Relaxed point defects in Lu4Al2O9 (P21/c)

Each is one defect in a periodic cell, named by the atoms that it adds and removes. Nearby atoms may have rearranged, and its site needn't be the most stable one. Unless it was free, the lattice is the bulk crystal's, which may come from another functional.

F in place of one O atom (Al16FLu32O71, charge -1), relaxed in HSE06:
120
Lattice="-3.771 0 -10.4971 7.1852 -10.2669 0.005 -7.1852 -10.2669 -0.005" pbc="T T T"
O -4.314 -12.989 -10.34
O -4.404 -2.724 -10.265
O -8.564 -13.021 -10.129
O -1.25 -12.993 -10.122
Lu 0.748 -11.612 -9.895
Lu -6.451 -11.514 -9.902
Lu -2.855 -11.479 -9.675
Lu -2.91 -1.238 -9.624
O -8.221 -10.317 -9.376
O -0.982 -10.317 -9.372
O -4.687 -10.175 -9.409
O 2.47 -10.187 -9.347
O -8.238 -7.56 -9.276
Al -6.615 -6.906 -9.312
Al 0.57 -6.899 -9.299
O -1.049 -7.568 -9.249
Al -2.672 -6.925 -9.151
Al -2.675 -17.185 -9.136
O -2.819 -15.496 -8.884
O -6.469 -5.241 -8.859
O -2.801 -5.23 -8.909
O -6.456 -15.517 -8.801
Lu -4.598 -14.212 -8.489
Lu -4.6 -4.089 -8.422
O -6.334 -12.897 -8.281
Lu -1.102 -14.208 -8.231
Lu -1.059 -3.942 -8.245
O -2.944 -12.926 -8.053
O 0.926 -12.878 -8.069
O -6.105 -7.794 -7.895
O 1.099 -7.785 -7.891
O -3.126 -2.609 -7.834
O -3.056 -7.773 -7.657
O -3.037 -18.045 -7.649
Lu -8.131 -9.142 -7.525
Lu -1.027 -9.146 -7.52
Lu -4.655 -9.332 -7.285
Lu 2.533 -9.28 -7.279
O -6.498 -10.428 -6.881
O -2.734 -10.418 -6.93
O 0.675 -10.363 -6.792
O 4.476 -10.365 -6.845
Al -6.279 -12.168 -6.601
Al 0.483 -12.061 -6.576
F -4.493 -15.526 -6.474
Al -2.918 -12.131 -6.46
O -0.897 -2.482 -6.528
O -1.047 -15.499 -6.399
O -1.122 -12.73 -6.449
O -1.078 -5.23 -6.399
O -4.551 -5.058 -6.378
Al -2.495 -1.771 -6.436
Lu -6.338 -6.375 -6.133
Lu 0.752 -6.448 -6.111
Lu -2.837 -6.45 -5.87
Lu -2.695 -16.84 -5.828
O -0.779 -7.911 -5.663
O -0.781 -18.157 -5.647
O -4.918 -7.893 -5.448
O 2.302 -7.868 -5.441
O 1.083 -12.674 -5.062
O -6.296 -12.643 -4.868
O -2.93 -2.396 -4.857
Lu -0.996 -14.049 -4.65
O -2.884 -12.658 -4.726
Lu -0.928 -3.76 -4.656
Lu -4.624 -13.974 -4.5
Lu 2.577 -14.146 -4.43
O -2.797 -15.356 -4.162
O 0.856 -5.211 -4.198
Al -1.126 -18.801 -4.054
O 0.799 -15.49 -4.123
Al -1.157 -8.503 -4.066
O -2.739 -5.065 -4.091
O -2.739 -18.13 -3.998
O -2.767 -7.831 -4.035
Al -4.382 -8.485 -3.911
Al 2.82 -8.494 -3.911
O -8.218 -10.202 -3.651
O -4.493 -10.182 -3.661
O 2.715 -10.194 -3.701
O -1.009 -10.159 -3.6
Lu -6.336 -11.29 -3.15
Lu 0.885 -11.299 -3.206
Lu 4.412 -11.457 -2.979
Lu -2.774 -11.411 -2.966
O -0.713 -12.777 -2.827
O -0.751 -2.512 -2.781
O -0.615 -7.617 -2.671
O -0.591 -17.943 -2.642
O -4.843 -12.804 -2.621
O 2.336 -12.807 -2.628
O -4.748 -7.638 -2.421
O 2.441 -7.648 -2.426
Lu -2.726 -16.551 -2.283
Lu -2.695 -6.296 -2.271
Lu 0.821 -16.414 -2.066
Lu 0.854 -6.134 -2.091
O -1.031 -15.301 -1.613
O 2.729 -15.334 -1.563
O -0.978 -5.049 -1.573
O 2.752 -5.072 -1.517
Al -1.119 -13.602 -1.349
Al -1.116 -3.358 -1.31
Al -4.33 -13.643 -1.182
Al 2.856 -13.649 -1.192
O 4.46 -12.97 -1.237
O -2.726 -12.929 -1.205
O 0.956 -10.318 -1.162
O 4.428 -10.192 -1.162
O -2.776 -10.134 -1.17
O -6.279 -10.326 -1.098
Lu -0.857 -9.007 -0.879
Lu -0.884 -19.281 -0.827
Lu -4.551 -8.91 -0.614
Lu 2.674 -8.916 -0.609
O -2.463 -7.501 -0.411
O 4.691 -7.501 -0.41
O 0.577 -17.785 -0.187
O 0.611 -7.524 -0.216
